Relaxed structures: amorphous SiO2/HfO2 with an oxide layer of 50% Cs and 50% V

Each slab has the added oxide between SiO2 below and HfO2 above. Learned potentials melted, quenched and relaxed it. DFT then relaxed only its middle, for up to 12 steps.

A slab (Cs4Hf24O108Si24V4), relaxed in r2SCAN:
164
Lattice="10.5 0 0 0 10.5 0 0 0 30" pbc="T T F"
O 4.412 6.795 5.14
O 7.144 5.593 5.241
O 6.762 8.245 5.279
O 9.366 8.758 5.288
O 7.743 0.365 5.473
O 1.712 7.989 5.47
O 9.973 4.476 5.722
O 1.966 5.513 5.676
Si 6.051 6.814 5.654
Si 2.872 6.86 5.86
Si 7.913 9.271 5.868
O 7.751 3.126 6.018
Si 8.308 4.665 6.044
O 5.55 1.588 6.149
Si 0.274 8.526 6.107
Si 7.18 1.645 6.348
Si 0.908 4.649 6.581
O 0.64 10.018 6.599
O 3.124 0.401 6.7
O 1.903 3.441 7.104
Si 4.538 0.977 7.267
O 5.881 6.712 7.266
O 10.245 7.582 7.307
O 8.402 5.485 7.442
O 3.268 7.054 7.438
O 7.734 9.245 7.517
Si 1.796 0.036 7.57
O 4.245 4.676 7.642
O 7.498 1.3 7.926
O 0.429 5.288 8.014
Si 4.544 6.226 8.024
Si 3.195 3.532 8.116
Si 9.655 6.299 8.092
O 5.365 10.351 8.117
O 4.045 2.17 8.225
O 1.057 1.199 8.464
Si 6.973 10.341 8.475
O 2.264 9.379 8.615
O 9.075 6.783 9.495
O 2.823 3.859 9.632
O 4.803 6.44 9.587
O 7.271 10.181 10.035
Si 0.901 1.241 10.064
Si 2.516 9.456 10.252
O 4.094 9.158 10.512
O 2.27 0.556 10.636
O 10.228 0.289 10.681
O 0.552 2.713 10.673
O 7.027 5.786 10.98
Si 5.41 6.035 11.02
Si 8.413 6.691 10.955
Si 2.955 4.321 11.15
O 1.858 5.514 11.28
O 1.683 8.527 11.276
O 4.509 4.746 11.506
O 8.001 8.148 11.49
Si 7.415 9.646 11.564
O 9.616 6.112 11.848
Si 4.594 8.78 12.004
O 5.101 7.226 12.058
O 2.524 3.127 12.187
O 5.942 9.672 12.24
Si 10.06 0.229 12.309
Si 0.883 2.925 12.277
Si 0.63 5.791 12.321
O 8.43 0.063 12.46
O 0.145 1.647 12.965
O 0.369 4.295 12.989
Si 1.687 8.564 13.094
O 3.375 8.922 13.059
O 0.359 9.585 13.075
O 1.179 6.962 13.272
Cs 5.547 2.27 13.434
O 3.179 3.491 14.926
Cs 4.221 6.374 14.912
O 1.784 8.706 14.863
O 5.867 10.269 14.884
O 6.756 4.602 15.274
Cs 10.226 5.213 16.254
V 5.184 10.344 16.343
O 4.278 1.397 16.361
V 3.495 3.004 16.446
V 2.26 8.687 16.532
O 4.021 8.97 16.495
Cs 9.364 0.722 16.615
V 6.46 4.683 16.882
O 4.724 4.139 17.013
O 1.873 7.166 17.192
O 2.043 3.144 17.312
O 1.522 9.955 17.33
O 6.865 6.3 17.362
O 6.471 10.27 17.415
O 7.525 3.556 17.615
O 0.382 4.944 19.138
O 8.1 1.328 19.216
O 0.356 1.441 19.207
O 2.936 4.984 19.217
O 8.069 8.499 19.163
O 2.857 1.401 19.259
O 5.58 1.437 19.311
O 0.36 8.412 19.287
O 2.865 8.478 19.26
O 5.552 8.454 19.27
O 5.913 4.888 19.351
Hf 6.789 6.867 19.387
Hf 6.857 2.988 19.542
Hf 1.783 3.178 19.469
Hf 1.769 6.728 19.49
Hf 1.68 10.194 19.552
Hf 6.886 10.166 19.562
O 8.452 6.435 20.498
Hf 9.547 1.405 20.709
O 8.474 3.342 20.677
Hf 4.345 4.95 20.749
Hf 9.499 8.399 20.689
Hf 4.228 1.421 20.808
Hf 9.761 4.92 20.795
Hf 4.235 8.457 20.807
O 3.188 3.218 20.967
O 3.167 6.686 21.005
O 8.414 10.152 21.004
O 3.113 10.187 21.07
O 0.495 3.178 21.183
O 0.47 6.66 21.198
O 5.704 6.715 21.192
O 0.414 10.201 21.184
O 5.669 10.177 21.231
O 5.696 3.155 21.256
O 4.547 1.434 22.898
O 9.801 1.432 22.874
O 4.546 4.933 22.896
O 9.799 4.931 22.874
O 4.546 8.432 22.898
O 9.799 8.431 22.874
O 1.829 1.425 23.083
O 7.074 1.435 23.081
O 1.828 4.927 23.08
O 7.073 4.932 23.082
O 1.828 8.428 23.083
O 7.071 8.433 23.084
Hf 0.714 3.177 23.359
Hf 5.958 3.183 23.38
Hf 0.713 6.678 23.359
Hf 5.958 6.681 23.379
Hf 0.714 10.177 23.362
Hf 5.958 10.184 23.379
Hf 3.294 1.426 24.481
Hf 8.551 1.432 24.461
Hf 3.293 4.927 24.478
Hf 8.551 4.931 24.461
Hf 3.294 8.427 24.481
Hf 8.55 8.431 24.461
O 9.844 3.179 24.829
O 9.843 6.682 24.828
O 9.841 10.181 24.829
O 2.146 3.177 24.896
O 4.589 3.18 24.855
O 7.404 3.184 24.897
O 2.146 6.676 24.897
O 4.589 6.678 24.854
O 7.404 6.681 24.896
O 2.146 10.176 24.902
O 4.589 10.181 24.853
O 7.403 10.185 24.896

A slab (Cs4Hf24O108Si24V4), relaxed in r2SCAN:
164
Lattice="10.5 0 0 0 10.5 0 0 0 30" pbc="T T F"
O 4.008 6.889 5.122
O 1.86 5.415 5.248
O 0.987 2.714 5.26
O 1.375 8.033 5.306
O 0.278 0.039 5.452
O 5.607 4.732 5.492
O 6.736 7.254 5.506
Si 2.464 6.873 5.718
O 9.162 8.438 5.66
O 5.872 1.86 5.843
Si 5.41 6.345 5.816
Si 0.933 4.253 5.881
O 9.908 4.815 5.987
Si 0.179 8.973 5.959
Si 1.073 1.298 6.111
O 6.916 9.828 6.105
O 2.594 0.757 6.332
Si 6.163 3.413 6.309
O 7.766 3.491 6.328
Si 7.649 8.38 6.297
Si 6.219 0.589 6.84
Si 8.824 4.387 7.127
O 2.664 7.051 7.338
O 1.383 4.031 7.411
O 5.21 6.527 7.414
O 4.829 0.07 7.536
O 0.527 1.597 7.641
O 0.377 8.959 7.557
Si 3.307 0.58 7.787
O 5.564 3.476 7.81
O 8.032 5.595 7.807
O 7.77 8.082 7.908
O 7.292 1.156 7.952
Si 3.836 6.4 8.265
O 3.392 2.081 8.41
Si 0.557 3.048 8.389
O 9.531 3.603 8.367
O 3.46 4.846 8.388
Si 4.21 3.451 8.674
O 2.446 10.055 8.75
Si 7.865 6.782 8.877
Si 1.029 9.323 9.033
Si 7.392 1.019 9.608
O 1.378 3.23 9.73
O 4.046 7.065 9.71
O 9.187 6.787 9.8
O 1.063 7.869 9.839
O 6.634 6.535 9.923
O 8.896 1.381 10.116
O 6.981 9.992 10.09
O 0.408 10.44 10.052
O 4.483 3.553 10.22
O 6.444 1.984 10.492
Si 0.026 6.91 10.684
Si 5.268 6.839 10.761
Si 10.132 0.98 11.074
O 0.484 5.341 11.117
Si 1.131 3.784 11.215
O 5.443 8.249 11.549
Si 6.494 9.518 11.587
O 0.272 2.427 11.712
Si 4.203 4.041 11.694
O 4.811 5.602 11.767
O 2.568 4.002 11.978
O 10.17 7.751 12.031
Si 6.278 1.911 12.164
O 9.87 0.002 12.338
O 5.821 0.288 12.34
O 7.796 8.885 12.315
O 4.991 2.939 12.578
Si 9.353 9.006 12.727
O 7.542 2.292 12.982
Cs 8.284 4.98 13.464
Cs 3.539 7.698 14.237
O 9.533 8.804 14.294
O 6.231 6.653 14.798
V 10.026 8.285 15.938
O 1.24 8.57 16.105
O 9.683 6.619 16.241
V 6.147 6.045 16.315
O 7.357 4.775 16.431
Cs 8.746 1.526 16.513
O 4.399 5.58 16.538
Cs 4.173 1.998 16.64
O 3.749 9.431 16.684
O 9.251 9.197 16.975
O 6.596 7.215 17.428
V 2.345 9.228 17.451
O 1.676 0.269 17.665
O 10.063 3.795 17.66
O 2.449 4.148 17.686
Hf 8.958 5.351 17.663
O 2.263 6.911 17.83
V 3.304 5.571 17.968
O 4.697 5.879 19.121
O 7.746 5.61 19.229
O 2.563 8.964 19.231
O 4.992 1.383 19.267
O 7.752 1.598 19.253
Hf 0.898 3.677 19.279
O 10.322 5.771 19.259
O 10.398 1.84 19.401
O 7.762 8.968 19.389
O 5.253 8.935 19.48
Hf 6.567 7.317 19.628
O 0.11 8.958 19.552
Hf 6.554 0.147 19.825
Hf 1.216 0.339 19.823
O 2.328 2.292 19.815
O 2.303 5.23 19.887
Hf 1.23 7.228 19.874
Hf 3.999 1.862 20.864
Hf 8.921 1.965 20.867
Hf 8.973 5.385 20.986
Hf 3.944 5.565 21.022
Hf 3.919 8.993 20.964
Hf 9.1 8.962 20.975
O 2.735 0.15 21.138
O 7.996 3.702 21.2
O 0.062 3.845 21.18
O 7.942 7.211 21.18
O 2.725 7.335 21.212
O 7.928 0.165 21.349
O 4.721 3.729 21.337
O 10.469 0.218 21.424
O 5.284 7.137 21.372
O 5.259 0.175 21.484
O 10.487 7.183 21.455
O 4.072 1.953 23.095
O 9.322 1.957 23.084
O 4.072 5.452 23.095
O 9.326 5.458 23.081
O 4.068 8.96 23.095
O 9.322 8.967 23.081
O 1.354 1.958 23.286
O 6.6 1.955 23.289
O 1.354 5.455 23.283
O 6.6 5.458 23.281
O 1.351 8.959 23.288
O 6.598 8.958 23.282
Hf 0.237 0.209 23.568
Hf 5.483 0.206 23.578
Hf 0.239 3.705 23.566
Hf 5.487 3.705 23.575
Hf 0.241 7.207 23.564
Hf 5.485 7.207 23.576
Hf 2.824 1.954 24.681
Hf 8.077 1.955 24.671
Hf 2.823 5.452 24.679
Hf 8.076 5.458 24.666
Hf 2.822 8.956 24.681
Hf 8.075 8.958 24.667
O 9.371 0.209 25.044
O 9.37 3.708 25.037
O 9.373 7.21 25.034
O 1.676 0.207 25.102
O 4.119 0.205 25.056
O 6.93 0.204 25.1
O 1.675 3.707 25.102
O 4.12 3.702 25.051
O 6.931 3.71 25.096
O 1.678 7.204 25.097
O 4.121 7.205 25.051
O 6.932 7.208 25.095

A slab (Cs4Hf24O108Si24V4), relaxed in r2SCAN:
164
Lattice="10.5 0 0 0 10.5 0 0 0 30" pbc="T T F"
O 7.545 0.778 5.081
O 10.329 0.141 5.197
O 1.851 8.677 5.309
O 4.796 1.503 5.425
O 2.401 5.958 5.527
O 2.276 0.732 5.575
O 6.737 3.185 5.593
Si 8.825 0.057 5.809
Si 6.364 1.635 5.838
O 4.416 7.71 5.81
O 8.548 8.969 5.804
Si 1.202 10.078 5.902
O 6.147 5.694 6.005
Si 2.773 7.508 5.962
O 2.776 3.269 6.085
Si 3.366 1.736 6.192
O 0.393 4.509 6.541
Si 2.027 4.667 6.495
Si 6.69 4.343 6.705
O 9.346 6.672 6.745
Si 5.548 6.995 6.766
Si 8.456 7.984 7.07
O 8.212 4.478 7.248
O 8.913 0.657 7.341
O 6.854 7.806 7.278
O 6.475 1.238 7.42
Si 9.656 5.201 7.356
O 0.888 9.844 7.493
O 2.497 7.604 7.562
O 3.584 1.217 7.707
O 5.593 3.934 7.848
O 2.55 5.073 7.983
O 4.798 6.534 8.127
Si 7.773 1.135 8.403
O 9.142 8.653 8.374
Si 3.217 6.475 8.473
Si 0.05 9.358 8.795
O 10.115 5.268 8.904
O 8.24 2.537 9.071
Si 3.951 1.061 9.24
Si 5.282 3.668 9.439
O 5.175 2.058 9.643
O 7.463 0.186 9.667
O 0.914 8.267 9.655
O 4.468 10.107 9.687
O 10.262 0.042 9.863
O 2.554 1.335 10.015
O 3.1 6.646 10.044
O 3.901 4.135 10.086
O 6.592 4.271 10.19
Si 10.432 4.924 10.44
Si 7.864 3.308 10.469
O 1.271 4.058 10.54
O 9.152 4.101 11.016
O 0.052 6.318 11.242
Si 0.842 7.734 11.205
Si 7.356 0.588 11.255
Si 2.747 4.073 11.264
Si 4.63 9.766 11.286
O 4.513 8.209 11.41
O 7.34 2.187 11.503
Si 10.22 10.389 11.495
Si 2.416 1.235 11.637
Si 3.526 6.864 11.682
O 6.09 10.287 11.821
O 10.423 8.849 11.938
O 8.726 0.171 12.018
O 3.494 0.118 12.105
O 0.901 0.833 12.078
O 2.166 7.719 12.104
O 2.79 2.712 12.163
O 2.916 5.339 12.196
O 4.747 6.359 12.797
Cs 7.806 7.528 12.871
O 4.817 3.886 14.236
V 5.093 5.502 14.352
O 6.765 5.698 14.723
Cs 2.18 8.528 15.23
O 4.013 6.178 15.571
O 7.409 8.254 15.677
Cs 7.094 2.468 15.923
O 10.159 7.213 15.948
Cs 2.419 3.177 15.951
O 5.933 10.378 16.497
Hf 7.417 6.435 16.685
O 2.439 0.249 16.857
V 7.03 9.324 17.031
O 8.578 10.262 17.111
O 8.991 5.169 17.267
O 6.037 5.067 17.383
O 1.179 5.657 17.516
V 10.272 6.689 17.486
Hf 4.313 6.452 17.587
O 6.015 7.637 17.591
O 8.541 7.476 18.101
O 3.176 7.807 18.257
V 2.3 0.438 18.477
O 3.672 4.703 18.517
O 0.318 8.123 18.58
O 0.526 0.373 18.809
O 2.968 2.049 18.759
O 7.198 3.06 18.941
O 0.176 3.203 18.879
Hf 9.275 9.632 18.874
O 7.183 9.373 18.959
Hf 8.936 4.285 19.184
Hf 5.714 4.564 19.364
Hf 1.775 4.661 19.35
O 3.486 10.08 19.408
O 5.075 6.495 19.691
O 10.301 5.639 19.754
O 7.428 5.607 19.854
Hf 6.963 7.667 20.092
O 8.924 0.725 20.213
Hf 3.571 8.016 20.24
O 2.184 6.324 20.341
Hf 0.29 1.855 20.482
O 5.606 0.768 20.583
Hf 3.784 1.539 20.638
Hf 7.227 1.784 20.562
Hf 0.385 7.38 20.55
O 8.972 8.379 20.699
O 1.911 0.884 20.945
O 5.248 3.305 20.854
O 1.832 3.442 20.935
O 8.931 3.249 20.956
O 5.409 8.601 20.955
O 1.81 8.712 20.991
O 0.145 2.187 22.593
O 3.646 2.187 22.59
O 7.148 2.188 22.588
O 0.138 7.438 22.585
O 3.647 7.437 22.585
O 7.157 7.438 22.585
O 0.144 4.713 22.781
O 3.645 4.712 22.782
O 7.146 4.714 22.777
O 0.145 9.965 22.779
O 3.646 9.962 22.781
O 7.148 9.965 22.776
Hf 1.893 3.597 23.075
Hf 5.396 3.598 23.072
Hf 8.894 3.596 23.073
Hf 5.399 8.849 23.067
Hf 8.896 8.846 23.07
Hf 1.893 8.851 23.068
Hf 0.145 0.931 24.175
Hf 3.647 0.934 24.172
Hf 7.148 0.932 24.17
Hf 0.143 6.185 24.169
Hf 3.646 6.184 24.169
Hf 7.148 6.184 24.168
O 1.896 2.227 24.548
O 5.398 2.226 24.543
O 8.892 2.224 24.546
O 1.892 7.477 24.537
O 5.398 7.477 24.537
O 8.896 7.476 24.548
O 1.894 5.038 24.597
O 5.396 5.036 24.595
O 8.893 5.032 24.597
O 1.895 10.285 24.596
O 5.397 10.285 24.595
O 8.896 10.281 24.598

A slab (Cs4Hf24O108Si24V4), relaxed in r2SCAN:
164
Lattice="10.5 0 0 0 10.5 0 0 0 30" pbc="T T F"
O 3.939 5.173 5.212
O 6.318 6.711 5.189
O 1.421 1.264 5.443
O 8.316 8.392 5.368
O 9.181 1.003 5.509
O 1.202 4.577 5.508
O 3.978 0.631 5.644
O 0.269 9.429 5.644
O 8.992 4.563 5.706
O 10.44 6.802 5.715
O 5.67 9.144 5.676
O 6.534 1.057 5.868
Si 5.37 5.598 5.881
Si 0.126 0.5 6.027
O 6.305 4.277 6.037
Si 6.825 8.054 5.95
Si 2.709 4.539 6.1
Si 9.786 8.22 6.074
Si 10.389 5.257 6.188
Si 5.329 0.082 6.318
Si 2.78 1.459 6.312
O 3.137 3.019 6.397
Si 7.97 1.132 6.591
Si 7.769 4.099 6.696
O 8.038 2.604 7.226
O 4.993 6.322 7.281
O 2.613 5.385 7.484
O 0.086 0.824 7.639
O 7.034 8.044 7.579
O 9.595 8.329 7.689
O 8.042 10.459 7.702
O 2.591 0.856 7.813
O 10.423 5.112 7.823
O 5.168 0.045 7.941
O 7.86 4.992 8.045
Si 3.793 6.082 8.325
Si 8.206 8.943 8.268
Si 1.27 0.757 8.74
Si 9.235 4.966 8.915
O 3.306 7.461 9.016
O 4.471 5.09 9.375
Si 5.042 0.275 9.543
O 1.232 9.801 9.459
O 1.144 1.86 9.908
O 9.383 3.697 9.912
O 9.247 6.281 9.857
O 8.229 8.754 9.87
O 6.465 0.89 10.063
O 3.969 1.437 10.083
O 4.723 9.334 10.247
O 6.093 3.59 10.355
Si 3.826 7.971 10.484
Si 9.006 7.605 10.734
Si 5.086 5.004 10.9
Si 6.519 2.207 11.028
Si 1.138 9.243 10.977
O 4.473 6.703 11.24
O 10.441 8.192 11.202
O 2.521 8.494 11.349
Si 3.956 2.391 11.448
Si 1.123 1.633 11.517
Si 9.172 3.346 11.484
O 3.902 4.014 11.577
O 7.998 2.247 11.697
O 0.841 0.078 11.89
O 6.287 5.333 12.027
O 0.028 2.67 12.092
O 8.167 7.205 12.055
O 5.346 1.908 12.194
O 2.558 1.986 12.191
O 8.883 4.69 12.315
Si 7.682 5.767 12.668
Cs 1.736 5.577 13.189
O 7.644 5.832 14.287
O 1.804 8.269 14.519
Cs 2.987 0.416 14.684
Cs 6.985 0.847 14.679
O 6.169 3.721 15.237
O 8.818 3.224 15.262
V 7.597 4.432 15.476
V 1.325 7.916 16.045
O 0.592 1.117 16.245
O 1.715 6.246 16.276
Cs 5.046 6.89 16.401
O 10.328 8.699 16.401
O 4.659 1.667 16.586
Hf 9.833 2.451 16.926
O 3.417 4.232 16.942
O 7.667 4.939 17.099
O 8.3 1.064 17.209
O 2.222 8.923 17.199
O 0.355 4.061 17.307
V 4.383 2.94 17.58
Hf 0.541 10.199 17.667
Hf 1.837 5.101 18.015
O 5.799 3.472 18.511
O 0.057 1.59 18.774
O 0.948 6.794 18.764
O 9.494 9.657 18.9
O 3.517 2.447 18.983
O 3.496 6.266 19.005
O 4.223 9.271 18.999
Hf 8.13 0.748 19.103
O 8.543 2.896 19.11
O 6.299 6.527 19.078
Hf 7.518 4.65 19.197
O 7.031 9.296 19.209
O 8.691 6.377 19.297
Hf 2.588 8.113 19.418
O 1.514 9.927 19.484
V 7.431 7.745 19.848
O 0.919 4.431 19.946
O 6.335 1.114 20.07
Hf 10.184 2.86 20.403
Hf 4.914 2.715 20.485
Hf 10.396 6.216 20.451
Hf 5.206 9.863 20.518
Hf 4.846 6.062 20.566
O 6.27 4.471 20.735
Hf 10.46 9.527 20.666
O 9.277 0.902 20.973
O 9.066 4.484 20.999
O 1.089 7.861 20.965
O 8.982 8.026 21.002
O 3.989 0.913 21.091
O 3.775 4.399 21.053
O 3.82 7.898 21.07
O 6.387 7.852 21.15
O 4.994 2.678 22.685
O 10.243 2.677 22.683
O 4.994 6.183 22.685
O 10.244 6.187 22.681
O 4.995 9.684 22.685
O 10.246 9.684 22.682
O 2.467 2.687 22.879
O 7.716 2.688 22.878
O 2.467 6.187 22.88
O 7.715 6.187 22.877
O 2.467 9.686 22.878
O 7.718 9.685 22.878
Hf 3.582 0.937 23.168
Hf 8.832 0.937 23.166
Hf 3.581 4.437 23.171
Hf 8.83 4.438 23.168
Hf 3.582 7.938 23.168
Hf 8.832 7.937 23.166
Hf 0.996 2.684 24.267
Hf 6.247 2.684 24.269
Hf 0.995 6.186 24.267
Hf 6.247 6.186 24.269
Hf 0.996 9.685 24.267
Hf 6.248 9.685 24.268
O 4.954 0.937 24.641
O 10.203 0.936 24.639
O 4.953 4.436 24.643
O 10.204 4.438 24.637
O 4.953 7.94 24.641
O 10.203 7.938 24.639
O 2.144 0.936 24.692
O 7.395 0.935 24.691
O 2.144 4.436 24.695
O 7.395 4.438 24.695
O 2.144 7.936 24.693
O 7.395 7.934 24.693

A slab (Cs4Hf24O108Si24V4), relaxed in r2SCAN:
164
Lattice="10.5 0 0 0 10.5 0 0 0 30" pbc="T T F"
O 1.486 5.811 5.032
O 1.448 0.438 5.326
O 2.027 2.975 5.288
O 0.643 8.482 5.389
O 9.312 0.175 5.707
O 3.98 1.221 5.704
Si 1.259 4.335 5.746
O 10.128 4.132 5.785
O 6.756 0.891 5.869
Si 1.515 7.2 5.941
O 5.111 9.277 5.95
Si 0.287 9.986 5.948
Si 2.407 1.551 6.022
O 3.102 7.544 6.155
Si 5.26 0.381 6.274
Si 8.188 0.898 6.681
Si 4.492 8.036 6.833
O 8.543 2.497 7.008
Si 9.067 4.085 7.041
O 7.865 5.227 6.962
O 5.612 6.841 7.029
O 1.867 4.511 7.249
O 0.76 6.857 7.348
O 0.387 9.993 7.571
O 2.063 1.444 7.652
Si 6.961 6.324 7.827
O 5.217 0.581 7.875
O 8.077 10.421 8.026
Si 0.943 5.465 8.169
O 10.018 4.666 8.291
O 7.754 7.709 8.26
O 4.125 8.691 8.29
Si 0.948 0.635 8.573
Cs 4.147 3.474 8.688
O 10.368 1.753 9
Si 7.761 9.179 9.014
Si 4.861 9.972 8.983
O 6.563 5.448 9.127
O 8.245 3.378 9.606
O 6.246 9.355 9.557
O 1.491 5.454 9.679
O 1.571 10.42 9.865
Si 9.46 2.449 10.205
O 8.768 9.379 10.224
O 4.2 0.128 10.264
Si 7.275 4.505 10.334
O 5.953 3.586 10.741
O 0.013 3.491 10.94
O 8.8 1.281 11.061
Si 0.897 4.834 11.109
Si 1.396 9.919 11.416
O 7.836 5.295 11.535
O 1.275 8.303 11.476
Si 9.014 10.143 11.704
Si 4.09 0.512 11.847
O 4.118 2.126 11.836
O 2.239 4.412 11.919
O 0.097 6.017 11.856
O 0.092 0.044 12.089
Si 5.385 3.107 12.159
Si 0.08 7.573 12.346
O 2.679 10.397 12.282
O 9.258 8.453 12.353
Cs 6.226 7.456 12.572
O 5.262 0.007 12.838
O 7.834 10.394 12.834
O 4.713 4.357 12.928
O 6.506 2.294 12.978
Si 3.137 4.53 13.27
Si 6.62 0.73 13.477
O 2.983 6.09 13.759
O 0.542 7.502 13.931
Cs 8.605 4.223 14.315
O 2.678 3.525 14.43
V 1.8 6.744 14.865
O 6.648 6.188 14.982
O 6.765 0.798 15.056
O 2.529 7.903 15.731
O 0.328 2.742 15.751
O 1.159 5.442 15.777
V 1.635 3.658 15.919
Cs 10.305 10.135 16.047
O 5.123 10.012 16.546
V 6.371 5.949 16.583
Si 6.434 0.463 16.663
O 6.849 4.239 16.806
O 4.811 6.807 16.909
Hf 3.939 8.629 17.192
O 2.364 3.34 17.35
O 7.668 10.132 17.279
O 7.605 6.78 17.391
O 2.301 9.806 17.471
O 6.25 1.758 17.601
Hf 7.14 3.334 18.64
O 6.079 5.16 19.027
O 0.957 1.481 19.12
O 8.497 1.506 19.245
O 8.605 4.742 19.172
O 9.032 8.396 19.206
O 3.863 8.742 19.151
O 3.513 1.489 19.264
O 0.912 5.005 19.289
O 1.425 7.774 19.295
O 6.455 8.393 19.263
Hf 7.733 10.009 19.317
O 3.283 5.029 19.388
Hf 2.308 10.331 19.37
Hf 2.165 3.156 19.535
Hf 7.486 6.636 19.465
V 1.946 6.336 20.013
O 5.932 3.057 20.3
Hf 9.99 1.447 20.648
Hf 4.853 4.97 20.644
O 6.086 10.429 20.559
Hf 9.902 4.736 20.744
Hf 5.035 8.534 20.738
O 0.776 10.048 20.687
Hf 4.802 1.46 20.795
Hf 10.242 8.345 20.767
O 0.747 3.138 20.962
O 5.979 6.676 21
O 8.781 6.606 21.13
O 3.413 6.726 21.132
O 3.495 3.183 21.204
O 8.815 10.101 21.156
O 3.551 10.171 21.207
O 8.771 3.123 21.274
O 0.806 6.476 21.305
O 9.9 1.404 22.845
O 9.902 4.902 22.849
O 9.905 8.399 22.85
O 4.654 1.395 22.857
O 4.658 4.897 22.855
O 4.658 8.39 22.86
O 2.127 1.39 23.041
O 7.373 1.405 23.049
O 2.127 4.89 23.043
O 2.131 8.389 23.048
O 7.375 4.907 23.054
O 7.376 8.402 23.052
Hf 3.243 3.142 23.334
Hf 8.489 3.154 23.334
Hf 3.245 6.638 23.338
Hf 8.491 6.653 23.338
Hf 3.244 10.141 23.34
Hf 8.488 10.154 23.332
Hf 0.653 1.392 24.429
Hf 5.905 1.4 24.443
Hf 0.655 4.89 24.433
Hf 5.904 4.9 24.445
Hf 0.656 8.391 24.434
Hf 5.906 8.397 24.447
O 4.611 3.15 24.812
O 9.861 3.15 24.805
O 4.608 6.642 24.82
O 9.859 6.648 24.811
O 4.607 10.147 24.818
O 9.858 10.154 24.803
O 1.803 3.139 24.856
O 7.053 3.151 24.865
O 1.8 6.637 24.857
O 7.053 6.654 24.871
O 1.798 10.14 24.857
O 7.05 10.151 24.862

A slab (Cs4Hf24O108Si24V4), relaxed in r2SCAN:
164
Lattice="10.5 0 0 0 10.5 0 0 0 30" pbc="T T F"
O 3.78 10.468 5.023
O 1.109 0.936 5.101
O 9.047 0.356 5.312
O 6.567 9.819 5.281
O 8.426 7.992 5.44
Si 2.573 0.771 5.782
Si 8.095 9.594 5.814
Si 10.237 1.318 5.936
O 10.096 2.97 5.947
O 6.473 6.124 5.938
Si 5.128 10.182 5.947
O 3.135 2.263 6.121
O 8.878 5.301 6.185
Si 7.968 6.648 6.295
O 5.051 3.951 6.466
O 5.435 1.147 6.629
O 4.681 8.892 6.832
Si 4.541 2.48 6.917
Si 9.962 4.317 6.909
Si 5.628 5.337 7.089
O 0.673 5.413 7.188
O 2.347 10.496 7.218
O 8.275 9.634 7.426
O 10.433 0.871 7.491
O 2.32 7.533 7.607
O 4.578 6.407 7.697
Si 3.906 7.888 7.846
O 7.896 7.128 7.865
Si 0.96 6.769 8.082
O 10.276 7.886 8.07
Si 1.273 0.52 8.322
O 6.603 4.826 8.288
O 9.624 3.639 8.355
Si 8.754 8.41 8.378
O 4.354 2.448 8.523
O 1.857 1.976 8.925
O 3.005 4.637 9.035
Si 3.069 3.022 9.358
O 1.094 9.973 9.51
O 1.284 6.404 9.649
O 3.71 7.475 9.569
O 8.617 8.987 9.838
Si 9.278 3.532 9.897
Si 6.697 4.964 9.937
Si 2.878 6.042 9.937
O 8.551 2.121 10.266
O 8.286 4.741 10.334
O 5.852 3.692 10.519
O 6.313 6.416 10.57
O 0.183 3.58 10.735
O 3.353 2.988 10.961
Si 1.235 10.053 11.129
O 4.847 0.983 11.43
Si 8.84 9.159 11.422
O 3.022 5.523 11.49
O 5.399 8.867 11.537
O 2.769 9.677 11.52
O 0.961 1.077 11.55
Si 5.326 2.578 11.636
O 10.492 9.107 11.694
Si 8.266 1.695 11.824
O 8.33 0.093 11.942
Si 6.301 7.482 11.882
Si 0.499 2.55 11.973
O 7.914 7.995 12.041
Si 4.342 10.02 11.956
O 6.845 2.241 12.347
Si 3.154 4.14 12.452
O 9.518 2.378 12.654
Cs 0.178 6.205 12.72
O 1.655 3.282 12.847
O 4.625 3.439 12.842
O 5.811 6.789 13.184
O 4.181 10.109 13.617
O 2.991 4.874 13.989
O 1.4 0.294 14.386
Cs 7.04 4.636 14.375
V 3.027 0.409 14.725
O 8.873 6.872 14.796
O 3.456 2.042 14.947
O 8.952 2.374 15.156
Hf 2.266 3.699 15.388
O 7.489 9.087 15.374
O 0.321 4.299 15.526
Cs 4.555 7.4 15.559
V 8.749 8.138 15.807
O 10.329 9.011 15.948
Cs 6.415 1.101 16.059
O 1.089 2.097 16.286
V 9.932 2.971 16.263
O 2.948 10.232 16.292
Hf 0.783 0.081 16.544
O 3.2 4.328 16.998
O 9.577 0.967 17.366
O 8.858 3.818 17.403
O 8.366 7.495 17.438
O 1.598 10.274 18.551
O 5.473 2.867 18.714
Hf 3.992 4.189 18.779
O 4.94 5.913 18.849
O 10.418 6.052 19.041
O 4.439 10.017 18.988
O 2.901 2.192 19.115
O 0.105 2.659 19.084
V 3.046 0.472 19.272
Hf 9.133 1.004 19.297
Hf 9.255 4.318 19.263
Hf 8.881 7.55 19.268
O 9.686 9.466 19.306
O 7.208 0.473 19.762
O 7.877 5.685 19.841
O 7.121 8.101 20.025
O 8.168 2.788 20.057
O 2.398 4.504 20.159
O 2.082 7.882 20.194
Hf 6.005 6.244 20.446
Hf 6.244 2.436 20.453
Hf 0.85 9.407 20.514
Hf 5.835 9.601 20.485
Hf 1.326 2.704 20.573
Hf 1.221 6.167 20.565
O 2.418 0.404 20.841
O 10.375 0.888 20.973
O 5.257 4.285 20.974
O 5.029 0.921 21.097
O 10.467 4.302 21.052
O 10.19 7.719 21.073
O 4.896 7.851 21.091
O 0.982 2.576 22.671
O 6.234 2.576 22.677
O 0.985 6.072 22.669
O 6.234 6.078 22.677
O 0.984 9.573 22.671
O 6.237 9.573 22.675
O 3.709 2.579 22.873
O 8.955 2.577 22.865
O 3.707 6.08 22.872
O 8.957 6.08 22.864
O 3.706 9.581 22.873
O 8.959 9.577 22.865
Hf 4.823 0.829 23.164
Hf 10.072 0.829 23.153
Hf 4.823 4.33 23.162
Hf 10.071 4.328 23.151
Hf 4.821 7.831 23.163
Hf 10.073 7.828 23.152
Hf 2.236 2.578 24.257
Hf 7.489 2.576 24.259
Hf 2.235 6.076 24.258
Hf 7.49 6.078 24.258
Hf 2.234 9.577 24.259
Hf 7.491 9.574 24.259
O 0.943 0.827 24.626
O 6.197 0.827 24.634
O 0.942 4.328 24.625
O 6.195 4.33 24.634
O 0.941 7.828 24.626
O 6.195 7.832 24.633
O 3.382 0.829 24.688
O 8.638 0.827 24.68
O 3.383 4.328 24.685
O 8.636 4.328 24.677
O 3.381 7.828 24.686
O 8.638 7.826 24.682
